Relaxed point defects in SnSiGe6 (I-42m)

Each is one defect in a periodic cell, named by the atoms that it adds and removes. Nearby atoms may have rearranged, and its site needn't be the most stable one. Unless it was free, the lattice is the bulk crystal's, which may come from another functional.

One interstitial Sn atom (Ge36Si6Sn7, charge -1, atomic moments summing to 0.5 μB), loosely relaxed in r2SCAN+rVV10:
49
Lattice="2.8692 -8.6075 -5.7164 2.8692 8.6075 -5.7164 8.6075 -2.8692 5.7164" pbc="T T T"
Sn 5.721 -0.068 -11.313
Ge 5.677 2.843 -8.57
Ge 6.551 -3.402 -8.041
Ge 7.245 -1.304 -7.077
Ge 4.337 1.374 -7.128
Si 6.249 -5.136 -6.381
Ge 3.949 -5.488 -6.099
Si 5.731 -0.013 -5.772
Sn 8.769 -2.786 -5.581
Ge 12.423 -4.294 -4.4
Ge 7.207 1.266 -4.403
Ge 4.534 4.303 -4.397
Ge 7.15 -4.404 -4.299
Ge 4.383 -1.349 -4.307
Ge 4.389 -7.072 -4.199
Ge 10.217 -1.198 -4.176
Ge 5.864 2.756 -3.114
Ge 5.727 -2.907 -2.963
Ge 2.801 -0.006 -2.952
Ge 5.789 -8.608 -2.861
Ge 8.631 -5.744 -2.923
Ge 8.587 0.02 -2.864
Ge 11.416 2.89 -2.882
Ge 11.382 -2.781 -2.81
Sn 12.666 -6.2 -2.651
Ge 4.25 1.555 -1.711
Ge 7.103 4.244 -1.616
Ge 7.334 -7.255 -1.509
Ge 4.211 -4.223 -1.529
Ge 1.477 -1.505 -1.475
Ge 7.16 -1.502 -1.526
Ge 9.862 1.597 -1.464
Ge 9.947 -9.977 -1.443
Ge 9.837 -4.156 -1.443
Si 8.372 2.906 -0.159
Sn 5.793 -5.727 -0.098
Sn 11.48 -5.713 -0.088
Si 2.891 -2.856 -0.101
Sn 5.58 0.021 -0.135
Si 8.649 -8.555 -0.022
Si 8.471 -2.822 -0.044
Sn 11.383 0.056 -0.007
Ge 7.139 1.469 1.316
Ge 4.182 -1.524 1.417
Ge 9.883 -1.526 1.399
Ge 9.949 -7.2 1.456
Ge 7.205 -4.19 1.46
Ge 5.688 -2.844 2.83
Ge 8.574 0.001 2.789

One interstitial Sn atom (Ge36Si6Sn7, charge -3, atomic moments summing to 0.5 μB), loosely relaxed in r2SCAN+rVV10:
49
Lattice="2.8692 -8.6075 -5.7164 2.8692 8.6075 -5.7164 8.6075 -2.8692 5.7164" pbc="T T T"
Sn 5.786 0.019 -11.328
Ge 5.704 2.831 -8.616
Ge 6.629 -3.32 -7.991
Ge 4.318 1.483 -7.059
Ge 7.291 -1.261 -6.976
Si 6.187 -5.109 -6.429
Ge 3.856 -5.462 -6.278
Si 5.711 0.026 -5.76
Sn 8.758 -2.806 -5.498
Ge 12.532 -4.184 -4.352
Ge 4.347 -1.367 -4.367
Ge 7.208 1.26 -4.373
Ge 4.54 -6.974 -4.252
Ge 7.069 -4.442 -4.31
Ge 4.596 4.339 -4.339
Ge 10.228 -1.189 -4.128
Sn 12.85 -6.388 -3.063
Ge 5.845 2.716 -3.079
Ge 5.687 -2.895 -2.98
Ge 2.769 -0.051 -2.974
Ge 8.588 -5.739 -2.938
Ge 11.424 2.833 -2.902
Ge 8.479 5.676 -2.878
Ge 5.764 -8.608 -2.837
Ge 11.426 -2.744 -2.757
Ge 8.58 0.017 -2.822
Ge 4.193 1.538 -1.715
Ge 7.044 4.206 -1.556
Ge 7.349 -7.281 -1.495
Ge 4.209 -4.236 -1.53
Ge 9.849 -4.173 -1.485
Ge 1.456 -1.534 -1.472
Ge 7.127 -1.508 -1.51
Ge 9.828 -10.111 -1.429
Ge 9.847 1.626 -1.433
Sn 11.597 -5.76 -0.314
Sn 5.79 -5.747 -0.096
Si 8.462 -2.867 -0.058
Si 2.915 -2.849 -0.1
Sn 5.589 0.079 -0.101
Si 8.424 2.996 -0.093
Si 8.664 -8.575 0.001
Sn 11.313 0.161 0.149
Ge 10.04 -7.157 1.383
Ge 9.82 -1.56 1.425
Ge 4.192 -1.508 1.434
Ge 7.185 1.518 1.364
Ge 7.197 -4.219 1.477
Ge 8.422 -0.124 2.853

One interstitial Ge atom (Ge37Si6Sn6, charge -2), loosely relaxed in r2SCAN+rVV10:
49
Lattice="2.8692 -8.6075 -5.7164 2.8692 8.6075 -5.7164 8.6075 -2.8692 5.7164" pbc="T T T"
Sn 5.781 0.005 -11.341
Ge 5.75 2.784 -8.645
Ge 6.657 -3.45 -7.985
Ge 7.228 -1.266 -7.155
Ge 3.803 -4.518 -7.1
Ge 4.333 1.495 -7.02
Si 5.934 -5.225 -6.237
Si 5.721 -0.025 -5.789
Sn 8.741 -2.761 -5.652
Si 11.448 -0.021 -5.72
Ge 4.571 -6.857 -4.484
Ge 7.12 -4.325 -4.331
Ge 12.647 -4.284 -4.258
Ge 4.372 -1.346 -4.294
Ge 7.216 1.174 -4.346
Ge 4.776 4.306 -4.308
Ge 10.238 -1.323 -4.122
Ge 5.719 -8.539 -2.984
Ge 5.863 2.614 -3.009
Ge 8.577 -5.719 -2.901
Ge 5.742 -2.873 -2.925
Ge 2.788 -0.046 -2.902
Ge 8.46 5.599 -2.886
Ge 8.641 -0.042 -2.822
Ge 11.384 2.822 -2.837
Ge 11.518 -2.807 -2.711
Ge 4.233 -4.245 -1.576
Ge 4.144 1.551 -1.606
Ge 7.275 -7.294 -1.522
Ge 9.847 -4.144 -1.466
Ge 1.464 -1.563 -1.458
Ge 7.152 -1.467 -1.458
Ge 7.064 4.13 -1.536
Ge 9.751 -10.197 -1.383
Ge 9.838 1.583 -1.398
Sn 5.744 -5.769 -0.079
Si 2.977 -2.862 -0.127
Si 8.489 -2.831 -0.017
Sn 5.635 0.106 -0.021
Si 8.468 2.982 -0.031
Sn 11.263 -5.661 0.105
Sn 11.337 0.253 0.265
Ge 4.209 -1.518 1.432
Ge 9.876 -7.304 1.529
Ge 7.213 -4.248 1.453
Ge 9.843 -1.54 1.484
Ge 7.244 1.544 1.464
Ge 10.334 2.143 2.232
Ge 8.257 -0.234 2.891

One interstitial Ge atom (Ge37Si6Sn6, charge -4), loosely relaxed in r2SCAN+rVV10:
49
Lattice="2.8692 -8.6075 -5.7164 2.8692 8.6075 -5.7164 8.6075 -2.8692 5.7164" pbc="T T T"
Ge 5.686 -2.821 -8.574
Ge 4.387 -4.347 -7.153
Ge 7.062 -1.29 -7.17
Ge 4.345 1.404 -7.177
Ge 12.022 -2.224 -6.391
Si 5.604 5.735 -5.826
Si 5.745 -5.632 -5.682
Sn 8.598 -2.794 -5.717
Si 5.709 0.047 -5.734
Si 11.473 -0.072 -5.579
Ge 12.895 -4.249 -4.3
Ge 4.437 -1.368 -4.272
Ge 7.041 1.454 -4.314
Ge 4.296 4.43 -4.287
Ge 4.481 -6.986 -4.157
Ge 7.104 -4.328 -4.206
Ge 9.975 -1.214 -4.117
Ge 8.714 -5.623 -2.96
Ge 11.44 -2.81 -2.884
Ge 2.88 -0.052 -2.944
Ge 5.625 2.898 -2.918
Ge 5.759 -8.586 -2.846
Ge 2.871 -5.693 -2.831
Ge 5.714 -2.862 -2.824
Ge 8.404 0.083 -2.786
Ge 7.869 -7.691 -1.877
Ge 1.452 -1.534 -1.561
Ge 7.178 4.343 -1.637
Ge 4.079 1.572 -1.527
Ge 9.855 1.624 -1.494
Ge 4.213 -4.229 -1.381
Ge 9.909 -4.099 -1.431
Ge 7.117 -1.441 -1.359
Sn 5.887 -5.975 -0.302
Sn 0.184 0.198 -0.094
Si 8.607 3.133 -0.137
Sn 11.435 -5.688 -0.025
Si 8.53 -2.797 0.016
Sn 11.362 0.051 -0.044
Sn 5.668 0.22 0.032
Ge 7.154 -4.274 1.298
Ge 4.017 -1.444 1.274
Ge 7.457 1.713 1.401
Ge 9.952 -7.242 1.476
Ge 9.964 -1.537 1.479
Ge 5.674 -2.751 2.573
Ge 6.867 -0.502 2.719
Ge 8.519 -5.708 2.762
Ge 9.095 -0.727 3.627

One interstitial Ge atom (Ge37Si6Sn6, charge -1, atomic moments summing to 0.5 μB), loosely relaxed in r2SCAN+rVV10:
49
Lattice="2.8692 -8.6075 -5.7164 2.8692 8.6075 -5.7164 8.6075 -2.8692 5.7164" pbc="T T T"
Ge 6.675 -3.606 -7.661
Ge 4.174 -4.436 -7.174
Ge 4.424 1.341 -7.171
Ge 7.15 -1.282 -7.149
Si 5.719 -5.665 -5.804
Si 5.747 -0.007 -5.734
Si 11.445 0.006 -5.736
Sn 8.703 -2.785 -5.63
Ge 4.419 -7.047 -4.304
Ge 7.05 -4.34 -4.28
Ge 12.681 -4.266 -4.307
Ge 4.363 -1.315 -4.268
Ge 7.129 1.28 -4.281
Ge 4.461 4.33 -4.315
Ge 10.202 -1.279 -4.148
Ge 5.757 2.758 -2.957
Ge 5.727 -8.577 -2.89
Ge 2.861 -5.747 -2.902
Ge 8.557 -5.706 -2.89
Ge 5.695 -2.849 -2.871
Ge 2.798 0.009 -2.895
Ge 11.421 2.854 -2.891
Ge 8.501 5.676 -2.886
Ge 11.47 -2.832 -2.805
Ge 8.606 0.004 -2.847
Ge 9.815 -10.03 -1.473
Ge 7.248 -7.25 -1.484
Ge 4.172 -4.207 -1.482
Ge 9.888 -4.177 -1.471
Ge 1.461 -1.523 -1.487
Ge 7.199 -1.486 -1.461
Ge 4.154 1.544 -1.528
Ge 7.124 4.179 -1.515
Ge 9.892 1.566 -1.441
Si 8.508 2.955 -0.061
Sn 11.447 -11.448 -0.012
Sn 5.708 -5.739 -0.035
Sn 11.41 -5.681 0.002
Si 2.837 -2.843 -0.046
Si 8.535 -2.848 -0.024
Sn 11.443 -0.013 -0.04
Sn 5.67 0.052 -0.025
Ge 7.214 -4.212 1.444
Ge 4.18 -1.509 1.439
Ge 7.206 1.588 1.425
Ge 9.92 -7.264 1.451
Ge 9.873 -1.51 1.451
Ge 10.5 2.097 1.899
Ge 8.412 -0.056 2.835

One interstitial Ge atom (Ge37Si6Sn6, charge -3, atomic moments summing to 0.5 μB), loosely relaxed in r2SCAN+rVV10:
49
Lattice="2.8692 -8.6075 -5.7164 2.8692 8.6075 -5.7164 8.6075 -2.8692 5.7164" pbc="T T T"
Ge 5.661 -2.827 -8.576
Ge 5.736 2.911 -8.531
Ge 7.043 -1.299 -7.172
Ge 4.327 1.41 -7.16
Ge 4.382 -4.374 -7.124
Ge 12.072 -2.239 -6.399
Si 5.593 5.716 -5.832
Si 5.757 -5.639 -5.658
Sn 8.59 -2.785 -5.714
Si 5.703 0.05 -5.733
Si 11.47 -0.073 -5.575
Ge 12.883 -4.244 -4.329
Ge 4.447 -1.371 -4.273
Ge 7.037 1.462 -4.317
Ge 4.287 4.435 -4.281
Ge 7.115 -4.321 -4.201
Ge 4.494 -6.99 -4.125
Ge 9.967 -1.207 -4.125
Ge 8.721 -5.628 -2.955
Ge 5.766 -8.635 -2.86
Ge 11.445 -2.786 -2.899
Ge 2.91 -0.049 -2.936
Ge 5.633 2.916 -2.917
Ge 5.721 -2.858 -2.818
Ge 8.411 0.098 -2.795
Ge 7.812 -7.656 -1.841
Ge 1.478 -1.541 -1.58
Ge 7.18 4.369 -1.647
Ge 4.101 1.587 -1.519
Ge 9.861 1.623 -1.492
Ge 4.216 -4.227 -1.387
Ge 9.943 -4.108 -1.444
Ge 7.149 -1.447 -1.372
Sn 5.88 -5.958 -0.287
Si 8.6 3.141 -0.16
Sn 0.244 0.189 -0.085
Sn 11.435 -5.7 -0.008
Si 8.556 -2.806 0.013
Sn 11.338 0.053 -0.006
Sn 5.691 0.205 0.015
Ge 4.019 -1.464 1.237
Ge 7.175 -4.284 1.287
Ge 7.463 1.726 1.392
Ge 9.951 -7.252 1.487
Ge 9.955 -1.566 1.521
Ge 5.679 -2.761 2.531
Ge 6.778 -0.478 2.703
Ge 8.524 -5.708 2.765
Ge 8.985 -0.691 3.608

One interstitial Si atom (Ge36Si7Sn6, charge -2), loosely relaxed in r2SCAN+rVV10:
49
Lattice="2.8692 -8.6075 -5.7164 2.8692 8.6075 -5.7164 8.6075 -2.8692 5.7164" pbc="T T T"
Sn 5.781 -0.015 -11.341
Ge 5.745 2.777 -8.624
Ge 6.643 -3.455 -7.981
Ge 3.803 -4.492 -7.167
Ge 7.215 -1.255 -7.172
Ge 4.296 1.538 -6.976
Si 5.877 -5.279 -6.2
Si 5.714 -0.011 -5.799
Sn 8.728 -2.753 -5.669
Si 11.444 -0.025 -5.716
Ge 4.552 -6.869 -4.473
Ge 7.117 -4.33 -4.348
Ge 4.377 -1.353 -4.311
Ge 7.219 1.169 -4.343
Ge 4.796 4.314 -4.302
Ge 12.65 -4.313 -4.248
Ge 10.241 -1.344 -4.126
Si 1.758 5.057 -3.451
Ge 5.729 -8.536 -2.987
Ge 5.871 2.619 -3.003
Ge 8.58 -5.718 -2.911
Ge 5.746 -2.877 -2.935
Ge 2.799 -0.049 -2.913
Ge 8.472 5.6 -2.885
Ge 8.652 -0.051 -2.825
Ge 11.403 2.822 -2.848
Ge 11.537 -2.807 -2.698
Ge 4.243 -4.245 -1.579
Ge 4.143 1.555 -1.612
Ge 7.281 -7.289 -1.524
Ge 9.855 -4.15 -1.473
Ge 1.477 -1.563 -1.465
Ge 7.157 -1.472 -1.466
Ge 7.071 4.136 -1.529
Ge 9.753 -10.197 -1.373
Ge 9.842 1.591 -1.418
Sn 5.747 -5.772 -0.077
Si 2.986 -2.862 -0.131
Si 8.496 -2.835 -0.028
Sn 5.636 0.098 -0.036
Si 8.471 2.969 -0.034
Sn 11.266 -5.675 0.094
Sn 11.259 0.359 0.374
Ge 7.223 -4.249 1.447
Ge 4.215 -1.518 1.429
Ge 9.888 -7.315 1.525
Ge 9.838 -1.55 1.485
Ge 7.238 1.529 1.456
Ge 8.249 -0.25 2.884

One interstitial Si atom (Ge36Si7Sn6, charge -4), loosely relaxed in r2SCAN+rVV10:
49
Lattice="2.8692 -8.6075 -5.7164 2.8692 8.6075 -5.7164 8.6075 -2.8692 5.7164" pbc="T T T"
Ge 5.767 -2.742 -8.704
Ge 4.222 -4.164 -7.459
Ge 4.439 1.312 -7.302
Ge 7.142 -1.351 -7.218
Si 5.611 -5.532 -5.86
Sn 2.964 2.891 -5.866
Si 5.757 -0.033 -5.792
Si 5.661 5.732 -5.795
Sn 8.527 -2.954 -5.661
Si 11.263 -0.027 -5.702
Ge 12.92 -4.207 -4.453
Ge 4.42 -7.034 -4.393
Ge 4.57 -1.591 -4.363
Ge 7.062 1.319 -4.279
Ge 4.389 4.387 -4.261
Ge 7.102 -4.587 -4.188
Ge 10.04 -1.401 -4.177
Ge 10.873 -6.87 -3.561
Ge 2.872 -5.766 -2.982
Ge 3.093 -0.293 -2.961
Ge 5.722 -8.59 -2.938
Ge 5.572 2.72 -2.876
Ge 11.391 2.805 -2.944
Ge 8.769 -5.724 -2.806
Ge 5.852 -2.989 -2.827
Ge 11.428 -2.962 -2.847
Ge 8.485 -0.08 -2.803
Ge 8.225 5.533 -2.834
Ge 9.456 -10.042 -1.552
Ge 1.47 -1.587 -1.591
Ge 7.241 -7.219 -1.526
Ge 4.138 -4.215 -1.528
Ge 3.957 1.49 -1.506
Ge 9.868 1.504 -1.481
Ge 7.065 3.98 -1.38
Ge 9.64 -3.895 -1.264
Ge 6.942 -1.327 -1.304
Sn 5.695 -5.711 -0.058
Sn 11.31 -5.616 -0.097
Si 8.622 2.833 0.061
Sn 5.669 0.468 0.305
Si 8.227 -2.326 0.451
Ge 10.407 -1.793 1.237
Ge 4.163 -1.508 1.343
Ge 9.899 -7.3 1.357
Ge 7.122 -4.176 1.528
Si 7.589 -0.62 2.159
Ge 9.738 -0.803 3.338
Sn 8.644 -2.618 5.339

One interstitial Si atom (Ge36Si7Sn6, charge -3, atomic moments summing to 0.5 μB), loosely relaxed in r2SCAN+rVV10:
49
Lattice="2.8692 -8.6075 -5.7164 2.8692 8.6075 -5.7164 8.6075 -2.8692 5.7164" pbc="T T T"
Ge 5.753 -2.727 -8.701
Ge 4.227 -4.18 -7.469
Ge 4.435 1.313 -7.303
Ge 7.123 -1.33 -7.22
Si 5.618 -5.576 -5.878
Sn 2.974 2.898 -5.865
Si 5.744 -0.028 -5.779
Sn 8.527 -2.921 -5.666
Si 11.276 -0.006 -5.711
Ge 4.402 -7.023 -4.385
Ge 12.887 -4.22 -4.435
Ge 4.554 -1.572 -4.348
Ge 7.054 1.33 -4.277
Ge 4.384 4.405 -4.263
Ge 7.081 -4.541 -4.223
Ge 10.045 -1.373 -4.187
Ge 10.764 -6.93 -3.631
Ge 2.869 -5.752 -2.967
Ge 5.712 -8.579 -2.94
Ge 11.415 -2.944 -2.852
Ge 3.087 -0.278 -2.938
Ge 5.579 2.734 -2.872
Ge 11.405 2.82 -2.937
Ge 8.723 -5.724 -2.845
Ge 5.846 -2.968 -2.837
Ge 8.493 -0.057 -2.814
Ge 8.237 5.527 -2.818
Ge 1.466 -1.569 -1.567
Ge 9.46 -10.051 -1.533
Ge 7.231 -7.215 -1.532
Ge 4.148 -4.197 -1.521
Ge 4.007 1.474 -1.484
Ge 9.884 1.508 -1.486
Ge 7.054 3.991 -1.368
Ge 9.658 -3.952 -1.304
Ge 7.017 -1.363 -1.323
Sn 5.693 -5.71 -0.057
Sn 11.331 -5.624 -0.117
Si 2.799 -2.861 -0.066
Si 8.618 2.826 0.056
Sn 5.72 0.371 0.265
Si 8.267 -2.365 0.45
Ge 10.422 -1.763 1.262
Ge 9.91 -7.287 1.359
Ge 4.164 -1.507 1.372
Ge 7.123 -4.185 1.529
Si 7.601 -0.674 2.172
Ge 9.725 -0.793 3.357
Sn 8.616 -2.641 5.394

Ge in place of one Si atom (Ge37Si5Sn6, charge -2), loosely relaxed in r2SCAN+rVV10:
48
Lattice="2.8692 -8.6075 -5.7164 2.8692 8.6075 -5.7164 8.6075 -2.8692 5.7164" pbc="T T T"
Ge 5.783 -2.901 -8.615
Ge 7.163 -1.373 -7.264
Ge 4.395 -4.365 -7.156
Ge 4.367 1.417 -7.243
Ge 4.994 -0.756 -6.41
Sn 8.607 -2.867 -5.753
Si 5.738 -5.72 -5.718
Sn 14.31 -2.89 -5.696
Sn 2.872 -2.836 -5.672
Sn 2.883 2.864 -5.716
Sn 8.495 2.744 -5.604
Ge 6.802 1.033 -4.402
Ge 4.4 -7.085 -4.271
Ge 7.076 -4.365 -4.253
Ge 10.083 -1.318 -4.296
Ge 4.434 4.359 -4.268
Ge 12.797 -4.4 -4.194
Ge 4.398 -1.327 -4.102
Ge 5.796 -8.589 -2.896
Ge 2.892 -5.698 -2.895
Ge 8.605 -5.703 -2.853
Ge 11.436 -2.802 -2.894
Ge 8.585 0.073 -2.922
Ge 5.816 2.819 -2.941
Ge 5.781 -2.866 -2.788
Ge 2.863 0.023 -2.778
Ge 11.471 2.862 -2.847
Ge 9.959 -9.948 -1.463
Ge 9.957 -4.178 -1.454
Ge 7.34 -1.49 -1.453
Ge 4.238 1.587 -1.453
Ge 7.257 4.204 -1.465
Ge 7.255 -7.216 -1.443
Ge 4.261 -4.237 -1.432
Ge 1.506 -1.524 -1.432
Ge 9.95 1.519 -1.432
Si 8.591 -8.609 -0.03
Si 2.879 -2.883 -0.025
Si 8.6 -2.882 0.006
Sn 5.758 0.011 -0.029
Si 8.614 2.881 0.004
Ge 9.922 -7.266 1.444
Ge 4.238 -1.528 1.432
Ge 7.236 -4.253 1.451
Ge 9.962 -1.545 1.476
Ge 7.261 1.534 1.476
Ge 5.748 -2.876 2.849
Ge 8.629 0.007 2.859

Ge in place of one Si atom (Ge37Si5Sn6, charge -4), loosely relaxed in r2SCAN+rVV10:
48
Lattice="2.8692 -8.6075 -5.7164 2.8692 8.6075 -5.7164 8.6075 -2.8692 5.7164" pbc="T T T"
Sn 5.715 -0.023 -11.381
Ge 5.823 -2.982 -8.707
Ge 7.176 -1.388 -7.394
Ge 4.344 1.356 -7.32
Ge 4.398 -4.332 -7.142
Ge 4.995 -0.844 -6.634
Sn 8.558 -2.849 -5.777
Si 5.728 -5.702 -5.72
Sn 2.886 2.784 -5.731
Sn 2.969 -2.719 -5.587
Sn 8.456 2.721 -5.548
Ge 4.403 -7.058 -4.258
Ge 10.021 -1.27 -4.319
Ge 6.735 0.948 -4.35
Ge 4.478 4.267 -4.295
Ge 7.063 -4.365 -4.235
Ge 12.817 -4.349 -4.098
Ge 4.673 -1.035 -4.135
Ge 5.827 -8.583 -2.942
Ge 2.863 -5.691 -2.894
Ge 11.305 -2.776 -2.934
Ge 8.554 0.065 -2.898
Ge 5.83 2.763 -2.911
Ge 8.598 -5.694 -2.848
Ge 5.763 -2.857 -2.839
Ge 2.844 -0.013 -2.792
Ge 11.453 2.836 -2.827
Ge 8.6 5.725 -2.844
Ge 7.347 -1.548 -1.456
Ge 9.963 -9.949 -1.448
Ge 7.24 -7.206 -1.432
Ge 4.269 -4.24 -1.426
Ge 9.934 -4.188 -1.416
Ge 1.483 -1.539 -1.407
Ge 9.938 1.502 -1.388
Ge 4.189 1.575 -1.445
Ge 7.253 4.192 -1.431
Sn 5.792 0.026 -0.061
Si 8.598 -8.59 -0.025
Si 2.881 -2.894 -0.017
Si 8.592 -2.899 0.041
Si 8.648 2.922 0.054
Ge 9.934 -7.225 1.428
Ge 4.28 -1.522 1.413
Ge 7.214 -4.264 1.482
Ge 9.935 -1.561 1.533
Ge 7.265 1.563 1.497
Ge 8.63 0.026 2.872

Ge in place of one Si atom (Ge37Si5Sn6, charge -3, atomic moments summing to 0.4 μB), loosely relaxed in r2SCAN+rVV10:
48
Lattice="2.8692 -8.6075 -5.7164 2.8692 8.6075 -5.7164 8.6075 -2.8692 5.7164" pbc="T T T"
Ge 5.794 -2.938 -8.656
Ge 7.163 -1.383 -7.311
Ge 4.362 1.387 -7.267
Ge 4.386 -4.349 -7.141
Ge 4.962 -0.827 -6.543
Sn 8.586 -2.862 -5.757
Si 5.732 -5.709 -5.715
Sn 14.323 -2.884 -5.692
Sn 2.882 2.832 -5.724
Sn 2.924 -2.774 -5.61
Sn 8.476 2.737 -5.577
Ge 6.769 0.997 -4.373
Ge 4.402 -7.073 -4.26
Ge 10.061 -1.296 -4.303
Ge 4.452 4.322 -4.281
Ge 7.076 -4.372 -4.238
Ge 12.807 -4.378 -4.17
Ge 4.569 -1.157 -4.119
Ge 5.802 -8.592 -2.913
Ge 2.878 -5.7 -2.892
Ge 11.386 -2.79 -2.915
Ge 8.566 0.064 -2.908
Ge 5.818 2.793 -2.925
Ge 8.608 5.727 -2.862
Ge 8.604 -5.705 -2.845
Ge 5.778 -2.869 -2.817
Ge 2.856 0.017 -2.798
Ge 11.464 2.849 -2.841
Ge 9.957 -9.948 -1.461
Ge 7.253 4.199 -1.454
Ge 7.244 -7.215 -1.436
Ge 4.261 -4.237 -1.432
Ge 9.953 -4.187 -1.434
Ge 1.503 -1.529 -1.431
Ge 7.339 -1.522 -1.449
Ge 9.94 1.512 -1.418
Ge 4.211 1.581 -1.445
Si 8.596 -8.6 -0.029
Si 2.88 -2.885 -0.024
Si 8.602 -2.889 0.022
Sn 5.772 0.018 -0.04
Si 8.623 2.897 0.022
Ge 9.929 -7.252 1.443
Ge 4.254 -1.525 1.426
Ge 7.231 -4.257 1.465
Ge 9.948 -1.546 1.502
Ge 7.261 1.549 1.489
Ge 8.626 0.017 2.863

Si in place of one Ge atom (Ge35Si7Sn6, charge -2), loosely relaxed in r2SCAN+rVV10:
48
Lattice="2.8692 -8.6075 -5.7164 2.8692 8.6075 -5.7164 8.6075 -2.8692 5.7164" pbc="T T T"
Ge 5.782 -2.809 -8.627
Ge 5.692 2.913 -8.548
Ge 7.162 -1.286 -7.253
Ge 4.479 -4.339 -7.238
Ge 4.396 1.346 -7.149
Si 5.735 -5.737 -5.752
Si 5.759 -0.042 -5.751
Sn 2.884 -2.943 -5.713
Sn 8.574 -2.873 -5.733
Si 3.638 -6.318 -4.963
Ge 12.813 -4.371 -4.264
Ge 4.397 -1.356 -4.267
Ge 10.132 -1.343 -4.27
Ge 7.08 1.346 -4.283
Ge 4.423 4.418 -4.291
Ge 7.091 -4.436 -4.243
Ge 5.54 -8.346 -3.088
Ge 5.748 -2.885 -2.873
Ge 11.471 -2.856 -2.851
Ge 2.875 -0.006 -2.864
Ge 8.599 0 -2.87
Ge 5.747 2.874 -2.875
Ge 11.39 2.934 -2.861
Ge 8.595 -5.786 -2.82
Ge 7.249 -7.396 -1.502
Ge 4.254 -4.245 -1.452
Ge 1.541 -1.56 -1.468
Ge 7.263 -1.529 -1.454
Ge 7.272 4.236 -1.48
Ge 10.003 -9.968 -1.413
Ge 9.969 -4.24 -1.445
Ge 4.235 1.506 -1.439
Ge 9.934 1.529 -1.444
Si 8.641 -8.598 0.009
Sn 5.815 -5.792 -0.031
Si 2.933 -2.876 -0.037
Si 8.608 -2.882 -0.008
Sn 0.072 -0.025 0.033
Sn 5.717 -0.049 0.043
Sn 11.467 -0.004 0.017
Si 8.592 2.876 -0.004
Ge 9.879 -7.211 1.523
Ge 7.199 -4.159 1.474
Ge 4.098 -1.475 1.543
Ge 9.928 -1.522 1.477
Ge 7.264 1.521 1.469
Ge 5.697 -2.786 2.836
Ge 8.625 0.02 2.885

Si in place of one Ge atom (Ge35Si7Sn6, charge -4), loosely relaxed in r2SCAN+rVV10:
48
Lattice="2.8692 -8.6075 -5.7164 2.8692 8.6075 -5.7164 8.6075 -2.8692 5.7164" pbc="T T T"
Ge 5.729 -2.798 -8.641
Ge 6.595 2.128 -8.139
Ge 4.394 -4.303 -7.237
Ge 7.087 -1.269 -7.236
Ge 4.422 1.379 -7.208
Sn 8.563 -2.838 -5.757
Sn 2.903 -8.498 -5.735
Si 5.608 -5.724 -5.734
Si 5.689 -0.024 -5.724
Si 3.528 -6.206 -4.767
Ge 7.046 -4.408 -4.282
Ge 12.815 -4.319 -4.309
Ge 10.13 -1.284 -4.315
Ge 7.054 1.375 -4.284
Ge 4.393 4.43 -4.292
Ge 4.376 -1.364 -4.248
Ge 5.519 -8.351 -3.044
Ge 5.725 -2.88 -2.858
Ge 11.454 -2.822 -2.889
Ge 2.85 -0.005 -2.86
Ge 8.589 0.036 -2.879
Ge 5.7 2.875 -2.865
Ge 8.552 -5.749 -2.845
Ge 9.869 -9.973 -1.512
Ge 7.2 -7.343 -1.483
Ge 9.938 -4.189 -1.471
Ge 1.489 -1.539 -1.455
Ge 7.245 -1.499 -1.472
Ge 9.945 1.6 -1.491
Ge 7.245 4.24 -1.488
Ge 4.239 -4.251 -1.442
Ge 4.159 1.532 -1.419
Si 8.652 -8.52 -0.056
Sn 11.471 0.042 -0.058
Sn 11.404 -5.768 0.023
Sn 5.833 -5.705 0.035
Si 2.904 -2.851 -0.036
Si 8.59 -2.846 -0.02
Sn 5.68 -0.035 0.029
Si 8.583 2.898 -0.021
Ge 9.952 -1.498 1.44
Ge 7.322 -4.176 1.536
Ge 4.091 -1.496 1.547
Ge 7.238 1.545 1.454
Ge 10.156 -7.524 1.564
Ge 8.672 -5.793 2.745
Ge 5.681 -2.854 2.748
Ge 8.589 0.01 2.85
